Relaxed structures from a DFT study of these cases:
- cleavage on the (001) plane of MgF2 (P42/mnm); rutile-type structure
- the (001) surface of MgF2 (P42/mnm); rutile-type structure, cut between atomic planes 1.52 Å apart, with Mg and F outermost on both sides

They can include metastable forms, forms that only their symmetry keeps from distorting, and reference structures, such as a clean host or a free molecule. Many lattices were held, and may come from another functional. Learned potentials proposed many of the starting structures, and made any amorphous part.

The crystal (MgF2), relaxed in r2SCAN with the lattice free:
{"group": "P4_2/mnm", "cell": {"a": 4.61, "c": 3.035}, "sites": [["F", "4f", 0.1971, 0.8029, 0.5], ["Mg", "2a", 0, 0, 0]]}

A slab (24 F and 12 Mg atoms), relaxed in r2SCAN with the first 12 atoms held:
36
Lattice="4.6101 0 0 0 4.6101 0 0 0 29.2" pbc="T T F"
F 3.702 0.908 12.321
Mg 2.305 2.305 12.321
F 0.909 3.701 12.321
Mg 0 0 13.839
F 1.397 1.396 13.839
F 3.214 3.213 13.839
F 3.702 0.908 15.356
Mg 2.305 2.305 15.356
F 0.909 3.701 15.356
Mg 0 0 16.874
F 1.397 1.396 16.874
F 3.214 3.213 16.874
F 3.616 0.994 6.213
F 0.994 3.616 6.213
Mg 2.305 2.305 6.46
Mg 0 0 7.635
F 1.376 1.375 7.826
F 3.235 3.234 7.826
F 3.702 0.908 9.251
Mg 2.305 2.305 9.338
F 0.909 3.701 9.251
Mg 0 0 10.777
F 1.394 1.393 10.815
F 3.217 3.216 10.815
F 3.699 0.911 18.379
Mg 2.305 2.305 18.418
F 0.912 3.698 18.379
Mg 0 0 19.857
F 1.397 1.396 19.944
F 3.214 3.213 19.944
F 3.681 0.929 21.369
F 0.93 3.68 21.369
Mg 2.305 2.305 21.559
Mg 0 0 22.734
F 1.311 1.311 22.982
F 3.299 3.299 22.982

The crystal (MgF2), relaxed in PBEsol with the lattice free:
{"group": "P4_2/mnm", "cell": {"a": 4.632, "c": 3.056}, "sites": [["F", "4f", 0.1967, 0.8033, 0.5], ["Mg", "2a", 0, 0, 0]]}
